Relaxed structures from a DFT study of Si on B's site beside a vacancy of N in free-standing monolayer h-BN

They can include metastable forms and reference structures, such as a clean host or a free molecule. Learned potentials proposed many of the starting structures, and made any amorphous part.

A slab (B80N80Si, charge +2), relaxed in r2SCAN+rVV10:
161
Lattice="22.4948 0 0 -11.2474 19.4811 0 0 0 16" pbc="T T F"
N 2.535 1.43 7.943
B 1.417 2.235 7.94
B 3.819 2.186 7.944
N 1.243 3.594 7.934
N 3.764 3.61 7.931
B 2.538 4.349 7.927
B 5.031 4.345 7.935
B 0 4.35 7.948
N 0 5.759 7.946
N 2.504 5.766 7.925
N 5.008 5.775 7.925
B 1.258 6.5 7.935
B 3.767 6.502 7.923
B 6.265 6.503 7.933
N 1.251 7.926 7.94
N 3.753 7.933 7.926
N 6.254 7.94 7.927
B 2.506 8.658 7.936
B 5.007 8.661 7.926
B 7.506 8.664 7.938
N 2.5 10.093 7.945
N 5.001 10.099 7.931
N 7.501 10.105 7.936
B 3.751 10.819 7.942
B 6.252 10.821 7.933
N 6.249 12.265 7.94
B 7.497 12.981 7.948
B 5.054 -0.001 7.982
B 7.526 0.002 8.018
B 17.442 -0.001 8.03
Si 0.001 0.282 7.959
N 5.026 1.445 7.963
N 7.514 1.446 8.003
N 10.003 1.446 8.047
N 17.47 1.445 8.042
N 19.96 1.43 7.998
B 6.285 2.176 7.973
B 8.765 2.173 8.018
B 18.676 2.186 8.021
B 21.077 2.236 7.976
N -1.243 3.594 7.968
N 6.262 3.613 7.955
N 8.756 3.613 8.002
N 11.248 3.613 8.05
N 18.732 3.611 8.019
B 7.518 4.34 7.969
B 10.004 4.339 8.019
B 17.465 4.345 8.039
B 19.957 4.35 7.991
N -2.503 5.767 7.986
N 7.506 5.778 7.954
N 10.001 5.779 8.002
N 12.495 5.779 8.045
N 17.488 5.775 8.031
B -1.258 6.5 7.964
B 8.757 6.503 7.97
B 11.248 6.503 8.018
B 13.739 6.503 8.047
B 16.231 6.504 8.042
B 18.729 6.502 8.006
N -3.752 7.933 8.001
N -1.251 7.926 7.964
N 8.752 7.943 7.958
N 11.248 7.944 8.004
N 13.744 7.943 8.035
N 16.242 7.94 8.033
B -2.505 8.658 7.983
B 0 8.657 7.953
B 10.001 8.664 7.976
B 12.495 8.664 8.017
B 14.99 8.664 8.033
B 17.488 8.661 8.017
N -5 10.099 8.015
N -2.5 10.093 7.986
N 0 10.091 7.959
N 9.999 10.107 7.969
N 12.496 10.107 8.008
N 14.994 10.105 8.027
B -3.751 10.819 8.004
B -1.25 10.818 7.977
B 1.251 10.818 7.956
B 8.751 10.824 7.95
B 11.248 10.825 7.986
B 13.745 10.824 8.017
B 16.244 10.822 8.023
N -6.248 12.265 8.023
N -3.748 12.26 8.011
N -1.249 12.257 7.989
N 1.25 12.257 7.968
N 3.749 12.26 7.953
N 8.75 12.27 7.951
N 11.248 12.273 7.982
N 13.746 12.271 8.012
B -7.496 12.981 8.018
B -4.996 12.98 8.021
B -2.497 12.98 8.007
B 0 12.98 7.987
B 2.498 12.98 7.968
B 4.996 12.98 7.952
B 9.998 12.985 7.966
B 12.497 12.985 7.996
N -7.495 14.43 8.014
N -4.994 14.425 8.026
N -2.497 14.424 8.021
N 0 14.423 8.006
N 2.497 14.424 7.987
N 4.995 14.425 7.968
N 7.496 14.43 7.958
N 9.999 14.439 7.967
N 12.497 14.439 7.991
B -8.74 15.139 7.999
B -6.238 15.138 8.019
B -3.741 15.143 8.027
B -1.247 15.146 8.022
B 1.248 15.146 8.008
B 3.742 15.143 7.99
B 6.238 15.138 7.972
B 8.741 15.139 7.966
B 11.248 15.146 7.977
N -8.738 16.597 7.988
N -6.235 16.588 8.012
N -3.741 16.59 8.031
N -1.247 16.59 8.039
N 1.247 16.59 8.033
N 3.741 16.59 8.015
N 6.236 16.588 7.992
N 8.738 16.598 7.975
N 11.248 16.617 7.972
B -9.98 17.291 7.972
B -7.469 17.295 7.992
B -4.978 17.308 8.018
B -2.489 17.313 8.038
B 0 17.314 8.045
B 2.489 17.313 8.037
B 4.978 17.308 8.016
B 7.469 17.295 7.991
B 9.981 17.292 7.973
N -9.917 18.771 7.957
N -7.448 18.752 7.975
N -4.973 18.758 8.007
N -2.488 18.758 8.039
N 4.974 18.758 8.039
N 7.449 18.752 8.006
N 9.918 18.772 7.975
B -8.65 19.456 7.957
B 8.651 19.456 7.993
B 10.006 0.002 8.051
B 12.489 0.002 8.067
B 14.97 0.002 8.059
N 12.492 1.446 8.075
N 14.982 1.446 8.073
B 11.248 2.172 8.06
B 13.731 2.173 8.077
B 16.211 2.176 8.061
N 13.74 3.614 8.074
N 16.234 3.613 8.061
B 12.491 4.339 8.058
B 14.978 4.341 8.066
N 14.99 5.778 8.056
N 0 18.758 8.06
N 2.489 18.758 8.06

A slab (B80N80Si), relaxed in r2SCAN+rVV10:
161
Lattice="22.4948 0 0 -11.2474 19.4811 0 0 0 16" pbc="T T F"
B 1.318 2.07 7.511
N 1.231 3.519 7.674
N 3.764 3.597 7.726
B 2.488 4.28 7.724
N 9.944 18.853 7.737
N 2.575 1.428 7.768
B 3.803 2.164 7.812
N 6.263 3.611 7.845
B 5.011 4.327 7.78
N 2.491 5.728 7.797
N 5.003 5.767 7.782
B 3.742 6.468 7.799
B 6.252 6.496 7.822
N 3.745 7.915 7.833
N 6.251 7.939 7.834
B 4.995 8.649 7.836
N 6.251 12.273 7.847
N 4.995 14.428 7.846
N 7.502 14.454 7.828
B 6.243 15.157 7.824
B 8.752 15.193 7.844
N 6.235 16.599 7.819
N 8.751 16.642 7.803
B 7.48 17.328 7.817
B 10 17.402 7.827
B 19.924 0.008 7.943
N 5.041 1.444 7.929
B 6.279 2.169 7.912
N 8.757 3.615 7.93
B 7.509 4.337 7.876
N 7.504 5.78 7.857
B 1.241 6.442 7.899
B 8.752 6.507 7.904
N 1.245 7.894 7.928
N 8.751 7.951 7.903
B 2.492 8.629 7.885
B 7.5 8.669 7.867
N 2.496 10.077 7.906
N 4.998 10.095 7.85
N 7.502 10.114 7.868
N 10 10.124 7.95
B 3.745 10.808 7.877
B 6.248 10.828 7.853
B 8.751 10.845 7.901
N 3.747 12.254 7.881
N 8.753 12.292 7.887
B 2.496 12.972 7.921
B 4.996 12.984 7.855
B 7.501 13.007 7.852
B 10.001 13.026 7.931
N 2.496 14.417 7.92
N 10.004 14.477 7.91
B 3.743 15.144 7.882
N 3.738 16.588 7.893
B 2.491 17.31 7.942
B 4.983 17.315 7.875
N 4.969 18.758 7.93
N 7.447 18.765 7.887
B 2.571 0.008 8.047
B 5.041 0.004 8.027
B 7.521 0.001 8.021
B 10.005 0 8.009
B 12.49 0 7.992
B 14.974 0.001 7.975
B 17.455 0.004 7.963
Si 0 0.541 7.998
N 7.521 1.445 7.966
N 10.005 1.445 7.99
N 12.49 1.445 8.01
N 14.975 1.445 8.03
B 8.762 2.171 7.961
B 11.248 2.172 8
B 13.733 2.171 8.038
N 11.248 3.617 8.001
B 0 4.234 8.005
B 10.002 4.341 7.961
B 12.494 4.341 8.043
N 0 5.697 8.01
N 10.001 5.785 7.954
B 11.248 6.51 8.005
N 11.248 7.955 8.006
B 0.001 8.622 8.017
B 9.999 8.678 7.953
N 0.001 10.07 8.019
B 1.248 10.798 7.962
B 11.248 10.851 8.005
N 1.249 12.245 7.966
N 11.248 12.299 8.002
B 0.001 12.969 8.016
N 0.001 14.414 8.012
B 1.247 15.139 7.966
B 11.248 15.217 7.997
N -1.245 16.584 8.042
N 1.246 16.584 7.969
N 11.248 16.676 7.995
B 0 17.309 8.004
N -2.485 18.755 8.034
N 0 18.754 8.002
N 2.486 18.755 7.966
N 17.455 1.444 8.063
B 16.217 2.169 8.084
N 13.739 3.615 8.072
B 14.987 4.337 8.128
N 12.495 5.785 8.055
B -1.24 6.442 8.124
B 13.744 6.507 8.108
N -1.244 7.894 8.104
N 13.744 7.951 8.113
B -2.491 8.629 8.148
B 12.496 8.678 8.061
N -2.495 10.077 8.13
N 12.496 10.124 8.063
B -1.246 10.798 8.075
B 13.745 10.845 8.112
N -1.247 12.245 8.068
N -3.746 12.254 8.146
N 13.742 12.292 8.12
B -2.495 12.972 8.107
B 12.495 13.026 8.07
N -2.495 14.417 8.099
N 12.492 14.477 8.086
B -3.742 15.145 8.129
B -1.246 15.139 8.052
N -3.738 16.589 8.11
B -4.982 17.315 8.121
B -2.49 17.31 8.064
N -7.446 18.765 8.101
N -4.969 18.758 8.062
N 19.92 1.427 8.225
B 18.692 2.164 8.184
N 16.232 3.611 8.156
B 17.485 4.326 8.226
N -2.49 5.727 8.221
N 14.991 5.78 8.153
N 17.492 5.766 8.232
B 16.244 6.496 8.194
B 18.754 6.468 8.221
N -3.744 7.914 8.195
N 16.245 7.939 8.188
B -4.994 8.649 8.191
B 14.996 8.669 8.153
N -4.997 10.095 8.178
N 14.994 10.114 8.151
B -6.247 10.827 8.169
B -3.744 10.808 8.155
N -6.25 12.273 8.17
B -7.5 13.007 8.157
B -4.995 12.984 8.164
N -4.994 14.428 8.164
N -7.502 14.454 8.172
B -8.751 15.193 8.151
B -6.242 15.158 8.178
N -8.75 16.642 8.188
N -6.234 16.599 8.176
B -7.479 17.328 8.174
B -9.999 17.402 8.164
N -1.23 3.518 8.332
N 18.731 3.596 8.277
B 20.007 4.279 8.285
N -9.943 18.853 8.254
B 21.177 2.068 8.489

A slab (B80N80Si), relaxed in r2SCAN+rVV10:
161
Lattice="22.4948 0 0 -11.2474 19.4811 0 0 0 16" pbc="T T F"
B 7.483 0.001 7.326
B 9.993 0.001 7.322
B 12.503 0.002 7.328
B 15.012 0.001 7.341
N 7.472 1.444 7.322
N 9.99 1.444 7.323
N 12.505 1.444 7.335
B 6.209 2.159 7.34
B 8.731 2.161 7.327
B 11.248 2.162 7.337
N 8.737 3.604 7.341
N -1.252 16.601 7.347
N 1.253 16.601 7.341
B -2.506 17.32 7.345
B 0 17.321 7.335
B 2.506 17.321 7.34
N -5.016 18.763 7.345
N -2.509 18.764 7.324
N 0 18.764 7.324
N 2.509 18.764 7.33
B 4.976 -0.002 7.373
B 17.519 -0.001 7.389
N 2.378 1.433 7.443
N 4.942 1.443 7.358
N 15.024 1.444 7.351
N 17.553 1.444 7.389
B 3.671 2.155 7.395
B 13.764 2.161 7.353
B 16.286 2.16 7.38
B 18.824 2.155 7.43
N 3.714 3.596 7.405
N 6.225 3.602 7.35
N 11.248 3.604 7.355
N 13.759 3.604 7.378
N 16.27 3.602 7.407
B 4.975 4.319 7.383
B 7.483 4.322 7.353
B 9.993 4.323 7.359
B 12.503 4.323 7.381
B 15.012 4.322 7.409
B 17.52 4.319 7.448
N 4.985 5.763 7.402
N 7.489 5.765 7.375
N 9.995 5.766 7.384
N 12.501 5.766 7.41
N 15.007 5.765 7.442
B 3.74 6.49 7.438
B 6.239 6.486 7.395
B 8.743 6.487 7.392
B 11.248 6.487 7.412
B 13.753 6.486 7.442
N 3.745 7.935 7.436
N 6.244 7.931 7.413
N 8.745 7.93 7.421
N 11.248 7.93 7.445
B 4.997 8.656 7.424
B 7.496 8.653 7.426
B 9.997 8.652 7.449
N 2.501 10.106 7.433
N 4.999 10.1 7.425
N 7.498 10.097 7.448
B 1.251 10.83 7.435
B 3.751 10.826 7.42
B 6.25 10.822 7.438
N -1.25 12.272 7.434
N 1.251 12.272 7.408
N 3.752 12.269 7.405
N 6.251 12.265 7.442
B -2.501 12.993 7.435
B 0 12.994 7.405
B 2.502 12.993 7.393
B 5.003 12.99 7.416
N -2.502 14.436 7.402
N 0 14.437 7.376
N 2.503 14.436 7.372
N 5.004 14.433 7.407
B -3.754 15.156 7.408
B -1.251 15.157 7.374
B 1.252 15.157 7.361
B 3.755 15.156 7.377
B 6.255 15.153 7.447
N -3.756 16.599 7.373
N 3.757 16.6 7.357
N 6.258 16.597 7.437
B -5.01 17.319 7.386
B 5.011 17.319 7.378
N 5.016 18.764 7.353
N 20.117 1.433 7.463
B -1.1 2.172 7.485
B 1.101 2.173 7.468
N -1.216 3.606 7.542
N 1.218 3.606 7.516
N 18.781 3.597 7.458
B -2.476 4.323 7.518
B 2.478 4.323 7.471
B 0.001 4.364 7.537
N -2.487 5.769 7.533
N 0.001 5.793 7.538
N 2.489 5.769 7.476
N 17.51 5.763 7.482
B -3.739 6.49 7.513
B -1.249 6.507 7.536
B 1.251 6.507 7.504
B 16.256 6.486 7.475
N -3.744 7.935 7.517
N -1.249 7.946 7.52
N 1.251 7.946 7.486
N 13.75 7.93 7.473
N 16.252 7.93 7.497
B -4.996 8.656 7.509
B -2.499 8.665 7.513
B 0.001 8.668 7.493
B 2.501 8.665 7.452
B 12.499 8.652 7.476
B 15 8.653 7.495
N -4.997 10.1 7.507
N -2.499 10.107 7.492
N 0.001 10.109 7.464
N 9.998 10.096 7.486
N 12.498 10.095 7.51
N 14.998 10.097 7.513
B -6.248 10.821 7.51
B -3.75 10.826 7.49
B -1.25 10.83 7.465
B 8.749 10.82 7.481
B 11.248 10.819 7.521
B 13.747 10.819 7.525
N -6.25 12.265 7.506
N -3.75 12.269 7.467
N 8.75 12.263 7.513
B -5.001 12.99 7.475
B 7.501 12.987 7.484
B 14.995 12.987 7.531
N -7.502 14.43 7.534
N -5.003 14.433 7.451
N 7.503 14.43 7.498
B -6.254 15.153 7.48
N -6.257 16.596 7.453
B -7.508 17.317 7.518
B 7.509 17.317 7.512
N -7.512 18.76 7.461
N 7.512 18.761 7.468
N 11.248 12.262 7.569
N 13.746 12.263 7.551
B 9.999 12.987 7.572
B 12.496 12.986 7.589
N 10 14.429 7.635
N 12.495 14.429 7.648
B 8.752 15.152 7.584
B 13.744 15.152 7.603
N -8.753 16.594 7.627
N 8.753 16.594 7.618
B -8.764 19.467 7.609
B 8.764 19.466 7.619
B 11.247 15.156 7.713
N 11.247 16.597 7.846
B -9.992 17.321 7.815
B 9.992 17.32 7.813
N -9.942 18.755 7.957
N 9.943 18.753 7.96
Si 0 0.212 8.678

A slab (B80N80Si, charge +1, net moment 1 μB), relaxed in r2SCAN+rVV10:
161
Lattice="22.4948 0 0 -11.2474 19.4811 0 0 0 16" pbc="T T F"
B 1.362 2.146 7.693
N 2.565 1.433 7.843
N 1.24 3.551 7.789
N 3.766 3.605 7.812
B 2.513 4.312 7.814
B 5.022 4.337 7.83
N 5.006 5.771 7.827
B 3.754 6.484 7.844
B 6.258 6.501 7.839
N 6.252 7.94 7.843
B 5.001 8.655 7.849
B 10.006 0.001 7.931
B 12.489 0.001 7.924
B 14.971 0.002 7.933
N 5.038 1.445 7.921
N 7.52 1.445 7.918
N 10.005 1.445 7.915
N 12.491 1.446 7.933
B 3.815 2.176 7.863
B 6.285 2.173 7.898
B 8.765 2.172 7.904
B 11.248 2.172 7.922
N 6.264 3.613 7.857
N 8.757 3.615 7.883
N 11.248 3.615 7.922
B 7.514 4.34 7.862
B 10.004 4.341 7.899
N 2.498 5.745 7.854
N 7.505 5.78 7.85
N 10.001 5.783 7.897
B 1.249 6.468 7.92
B 8.755 6.506 7.873
B 11.248 6.507 7.935
N 1.248 7.907 7.932
N 3.749 7.923 7.857
N 8.752 7.948 7.878
N 11.248 7.95 7.946
B 2.498 8.642 7.892
B 7.503 8.667 7.861
B 10 8.672 7.915
N 2.498 10.083 7.896
N 4.999 10.097 7.853
N 7.502 10.11 7.866
N 10 10.117 7.926
B 1.249 10.806 7.935
B 3.747 10.813 7.87
B 6.25 10.825 7.856
B 8.751 10.836 7.895
N 1.249 12.25 7.928
N 3.748 12.256 7.867
N 6.25 12.27 7.855
N 8.752 12.283 7.898
B 2.497 12.975 7.891
B 4.996 12.982 7.854
B 7.499 12.995 7.87
B 9.999 13.007 7.939
N 2.496 14.42 7.885
N 4.995 14.426 7.85
N 7.5 14.444 7.865
N 10.001 14.46 7.937
B 1.247 15.141 7.914
B 3.742 15.144 7.866
B 6.24 15.149 7.852
B 8.747 15.168 7.89
N 1.246 16.586 7.911
N 3.74 16.589 7.876
N 6.236 16.594 7.857
N 8.746 16.623 7.876
B 0 17.311 7.933
B 2.49 17.311 7.899
B 4.98 17.312 7.88
B 7.474 17.313 7.875
B 9.991 17.349 7.902
N 0 18.756 7.925
N 2.487 18.756 7.916
N 4.971 18.758 7.919
N 7.447 18.759 7.928
N 9.935 18.819 7.861
B 5.049 0.002 7.981
B 7.525 0.001 7.957
B 17.446 0.002 7.957
Si 0 0.42 8.004
N 14.976 1.446 7.966
N 17.458 1.445 8.015
B 13.731 2.172 7.959
B 16.211 2.173 8.011
N 13.739 3.615 7.978
B 0 4.288 8.002
B 12.492 4.341 7.954
B 14.981 4.34 8.025
N 0 5.723 8.001
N 12.495 5.783 7.965
N 14.99 5.78 8.044
B 13.741 6.506 8.012
N 13.744 7.948 8.027
B 0 8.637 7.993
B 12.496 8.672 7.994
N 0 10.079 7.986
N 12.496 10.117 8.009
B -1.248 10.807 8.026
B 11.248 10.839 7.973
N -1.248 12.25 8.014
N 11.248 12.287 7.984
B -2.496 12.976 8.045
B 0 12.973 7.964
B 12.496 13.007 8.036
N -2.496 14.42 8.03
N 0 14.418 7.952
B -1.247 15.142 7.983
B 11.248 15.182 7.997
N -3.739 16.589 8.031
N -1.246 16.586 7.966
N 11.248 16.648 8.001
B -4.979 17.312 8.042
B -2.489 17.311 7.985
N -7.446 18.759 8.035
N -4.97 18.758 7.997
N -2.486 18.756 7.957
B -8.66 19.476 8.007
B 8.66 19.475 7.976
N 19.928 1.433 8.143
B 18.679 2.176 8.099
N 16.231 3.613 8.052
B 17.473 4.337 8.108
N -2.498 5.745 8.132
N 17.489 5.771 8.116
B -1.249 6.468 8.075
B 16.236 6.5 8.086
B 18.741 6.484 8.124
N -3.748 7.923 8.113
N -1.247 7.907 8.058
N 16.243 7.94 8.093
B -2.498 8.642 8.086
B 14.993 8.667 8.067
B 17.494 8.655 8.107
N -4.999 10.097 8.106
N -2.497 10.084 8.073
N 14.994 10.11 8.079
B -6.249 10.825 8.099
B -3.747 10.813 8.09
B 13.745 10.836 8.053
N -6.249 12.27 8.103
N -3.747 12.256 8.082
N 13.744 12.283 8.068
B -7.498 12.995 8.094
B -4.995 12.982 8.095
N -7.499 14.444 8.102
N -4.994 14.427 8.09
N 12.494 14.46 8.051
B -6.239 15.149 8.099
B -3.741 15.144 8.054
B -8.746 15.168 8.089
N -8.745 16.623 8.107
N -6.234 16.594 8.089
B -9.989 17.349 8.095
B -7.473 17.313 8.089
N -9.933 18.819 8.14
N -1.241 3.551 8.211
N 18.728 3.604 8.151
B 19.98 4.312 8.171
B 21.13 2.146 8.307

A slab (B80N80Si, charge +1, net moment 1 μB), relaxed in r2SCAN+rVV10:
161
Lattice="22.4948 0 0 -11.2474 19.4811 0 0 0 16" pbc="T T F"
B 5.022 -0.002 7.641
B 7.508 0.001 7.584
B 10.001 0.002 7.561
B 12.495 0.002 7.557
B 14.987 0.001 7.573
B 17.474 -0.002 7.628
N 4.994 1.444 7.638
N 7.497 1.445 7.584
N 9.998 1.445 7.563
N 12.498 1.445 7.561
N 14.998 1.445 7.58
N 17.502 1.444 7.633
B 6.254 2.168 7.611
B 8.751 2.168 7.576
B 11.248 2.168 7.566
B 13.745 2.168 7.575
B 16.242 2.168 7.61
N 6.247 3.608 7.619
N 8.748 3.61 7.588
N 11.248 3.61 7.58
N 13.748 3.61 7.592
N 16.248 3.608 7.626
B 5.007 4.333 7.65
B 7.503 4.333 7.608
B 9.999 4.333 7.591
B 12.496 4.333 7.594
B 14.993 4.333 7.616
N 7.499 5.773 7.622
N 9.998 5.774 7.609
N 12.497 5.774 7.615
N 14.997 5.773 7.635
B 6.253 6.496 7.641
B 8.751 6.497 7.623
B 11.248 6.497 7.622
B 13.745 6.497 7.634
N 6.25 7.936 7.648
N 8.749 7.938 7.642
N 11.248 7.939 7.647
B 3.751 10.821 7.648
N -1.249 12.261 7.638
N 1.25 12.261 7.628
N 3.749 12.262 7.634
B -2.499 12.984 7.638
B 0 12.984 7.62
B 2.499 12.984 7.62
B 4.999 12.984 7.642
N -2.499 14.427 7.618
N 0 14.427 7.597
N 2.499 14.427 7.6
N 4.998 14.428 7.632
B -3.747 15.148 7.628
B -1.249 15.149 7.596
B 1.249 15.149 7.587
B 3.747 15.148 7.605
N -3.747 16.593 7.609
N -1.249 16.593 7.576
N 1.249 16.593 7.568
N 3.747 16.593 7.587
B -4.991 17.313 7.63
B -2.496 17.315 7.582
B 0 17.316 7.565
B 2.496 17.315 7.569
B 4.992 17.313 7.608
N -4.99 18.76 7.608
N -2.496 18.76 7.57
N 0 18.76 7.556
N 2.497 18.76 7.56
N 4.99 18.76 7.591
N 2.478 1.432 7.724
N 20.018 1.431 7.723
B 1.289 2.195 7.741
B 3.76 2.172 7.677
B 18.736 2.171 7.677
B 21.208 2.194 7.747
N 1.234 3.593 7.747
N 3.744 3.604 7.678
N 18.752 3.604 7.686
B 0 4.347 7.747
B 2.511 4.333 7.713
B 17.489 4.333 7.66
B 19.985 4.333 7.722
N -2.496 5.763 7.718
N 0 5.767 7.734
N 2.497 5.764 7.705
N 4.998 5.77 7.656
N 17.497 5.77 7.672
B -1.253 6.498 7.721
B 1.254 6.498 7.714
B 3.754 6.495 7.677
B 16.242 6.496 7.659
B 18.741 6.494 7.694
N -3.749 7.932 7.691
N -1.25 7.931 7.704
N 1.25 7.931 7.695
N 3.749 7.932 7.67
N 13.747 7.938 7.656
N 16.246 7.936 7.672
B -2.502 8.658 7.691
B 0 8.658 7.69
B 2.502 8.658 7.675
B 5.002 8.658 7.657
B 7.501 8.66 7.65
B 9.999 8.661 7.656
B 12.497 8.661 7.664
B 14.994 8.66 7.671
B 17.494 8.658 7.681
N -4.999 10.099 7.681
N -2.499 10.097 7.675
N 0 10.096 7.667
N 2.5 10.097 7.657
N 5 10.099 7.653
N 7.5 10.102 7.663
N 9.999 10.104 7.682
N 12.497 10.104 7.692
N 14.996 10.102 7.687
B -6.25 10.822 7.687
B -3.75 10.821 7.672
B -1.25 10.821 7.661
B 1.251 10.82 7.651
B 6.25 10.822 7.659
B 8.75 10.825 7.684
B 11.248 10.825 7.705
B 13.746 10.825 7.702
N -6.249 12.265 7.691
N -3.749 12.263 7.659
N 6.25 12.265 7.662
N 8.75 12.27 7.708
N 11.248 12.271 7.742
N 13.746 12.27 7.727
B -7.498 12.986 7.716
B -4.998 12.984 7.671
B 7.499 12.986 7.69
B 9.999 12.99 7.747
N -7.498 14.432 7.728
N -4.997 14.428 7.661
N 7.499 14.432 7.702
B -6.244 15.146 7.691
B 6.245 15.146 7.663
N -6.243 16.592 7.682
N 6.244 16.592 7.656
B -7.485 17.306 7.735
B 7.485 17.306 7.716
N -7.471 18.756 7.706
N 7.471 18.755 7.691
N -1.233 3.592 7.754
B 12.497 12.99 7.758
N 9.999 14.439 7.793
N 12.496 14.439 7.803
B -8.745 15.15 7.78
B 8.746 15.149 7.762
B 11.247 15.157 7.845
N -8.744 16.6 7.807
N 8.744 16.6 7.791
B -8.696 19.458 7.809
B 8.695 19.458 7.803
N 11.247 16.614 7.935
B -9.986 17.314 7.924
B 9.985 17.313 7.918
N -9.926 18.77 8.015
N 9.924 18.768 8.014
Si -0.002 0.279 8.444

A slab (B80N80Si, charge +2), relaxed in HSE06:
161
Lattice="22.4557 0 0 -11.2278 19.4472 0 0 0 16" pbc="T T F"
B 5.045 -0.001 7.991
B 7.513 0.002 7.993
B 9.989 0.002 7.997
B 12.467 0.002 8.001
B 14.944 0.002 8.005
B 17.412 -0.001 8.01
Si 0 0.272 8.009
N 2.529 1.427 8.004
N 5.016 1.442 7.999
N 7.5 1.444 7.999
N 9.985 1.443 8
N 12.471 1.443 7.999
N 14.956 1.444 8.002
N 17.44 1.442 8.006
N 19.927 1.427 8.009
B 1.42 2.238 8.009
B 3.812 2.181 8.005
B 6.273 2.172 8.003
B 8.749 2.169 8.002
B 11.228 2.168 8
B 13.707 2.169 7.999
B 16.183 2.172 8.003
B 18.644 2.181 8.007
B 21.036 2.238 8.01
N -1.24 3.591 8.011
N 1.241 3.591 8.013
N 3.756 3.604 8.011
N 6.25 3.607 8.009
N 8.74 3.607 8.006
N 11.228 3.607 8.002
N 13.716 3.607 7.998
N 16.206 3.607 8.001
N 18.7 3.604 8.007
B 0 4.346 8.014
B 2.534 4.343 8.014
B 5.021 4.337 8.012
B 7.504 4.333 8.01
B 9.986 4.331 8.005
B 12.469 4.331 8
B 14.952 4.333 7.999
B 17.435 4.337 8.004
B 19.922 4.344 8.009
N -2.499 5.758 8.011
N 0 5.75 8.017
N 2.499 5.757 8.019
N 4.998 5.765 8.017
N 7.492 5.768 8.012
N 9.983 5.769 8.006
N 12.473 5.769 7.999
N 14.964 5.768 7.997
N 17.457 5.765 8.003
B -1.256 6.49 8.015
B 1.256 6.49 8.019
B 3.76 6.491 8.019
B 6.253 6.492 8.016
B 8.741 6.491 8.01
B 11.228 6.491 8.002
B 13.715 6.491 7.997
B 16.203 6.492 7.999
B 18.696 6.492 8.007
N -3.746 7.92 8.006
N -1.249 7.913 8.016
N 1.249 7.913 8.021
N 3.746 7.919 8.021
N 6.242 7.926 8.018
N 8.736 7.929 8.011
N 11.228 7.929 8.001
N 13.72 7.929 7.994
N 16.213 7.926 7.996
B -2.501 8.644 8.01
B 0 8.642 8.018
B 2.501 8.644 8.022
B 4.998 8.646 8.021
B 7.492 8.648 8.016
B 9.983 8.649 8.006
B 12.473 8.649 7.996
B 14.964 8.648 7.992
B 17.457 8.646 7.998
N -4.992 10.081 7.994
N -2.496 10.076 8.007
N 0 10.073 8.017
N 2.496 10.076 8.022
N 4.992 10.081 8.023
N 7.488 10.087 8.018
N 9.981 10.089 8.006
N 12.474 10.089 7.993
N 14.968 10.087 7.987
B -3.744 10.8 7.997
B -1.248 10.799 8.01
B 1.248 10.799 8.019
B 3.745 10.8 8.024
B 6.24 10.802 8.022
B 8.735 10.805 8.013
B 11.228 10.806 7.998
B 13.721 10.805 7.987
B 16.216 10.802 7.987
N -6.238 12.243 7.981
N -3.742 12.238 7.992
N -1.247 12.236 8.006
N 1.247 12.236 8.017
N 3.742 12.238 8.023
N 6.238 12.243 8.023
N 8.734 12.248 8.013
N 13.722 12.249 7.983
N 11.228 12.251 7.997
B -7.483 12.958 7.979
B -4.987 12.957 7.983
B -2.493 12.958 7.996
B 0 12.958 8.01
B 2.494 12.958 8.02
B 4.987 12.957 8.023
B 7.483 12.958 8.018
B 9.98 12.961 8.006
B 12.475 12.961 7.989
N -7.482 14.404 7.977
N -4.986 14.399 7.979
N -2.492 14.398 7.991
N 0 14.398 8.006
N 2.493 14.398 8.017
N 4.986 14.399 8.022
N 7.482 14.404 8.018
N 9.981 14.413 8.006
N 12.475 14.413 7.989
B -8.725 15.111 7.983
B -6.227 15.112 7.976
B -3.735 15.117 7.984
B -1.245 15.119 7.997
B 1.245 15.119 8.01
B 3.735 15.117 8.018
B 6.227 15.112 8.019
B 8.725 15.111 8.013
B 11.228 15.118 7.998
N -8.722 16.567 7.985
N -6.224 16.559 7.977
N -3.734 16.561 7.983
N -1.245 16.561 7.995
N 1.245 16.561 8.006
N 3.735 16.561 8.014
N 6.225 16.559 8.017
N 8.722 16.567 8.013
N 11.228 16.586 8.001
B -9.962 17.258 7.995
B -7.456 17.264 7.983
B -4.969 17.278 7.982
B -2.484 17.282 7.99
B 0 17.283 8
B 2.485 17.282 8.009
B 4.969 17.278 8.014
B 7.456 17.265 8.015
B 9.963 17.258 8.009
N -9.899 18.736 7.999
N -7.435 18.719 7.989
N -4.965 18.725 7.987
N -2.484 18.725 7.992
N 0 18.725 7.999
N 2.484 18.725 8.005
N 4.965 18.725 8.01
N 7.436 18.72 8.013
N 9.9 18.736 8.013
B -8.636 19.421 7.997
B 8.637 19.421 8.012
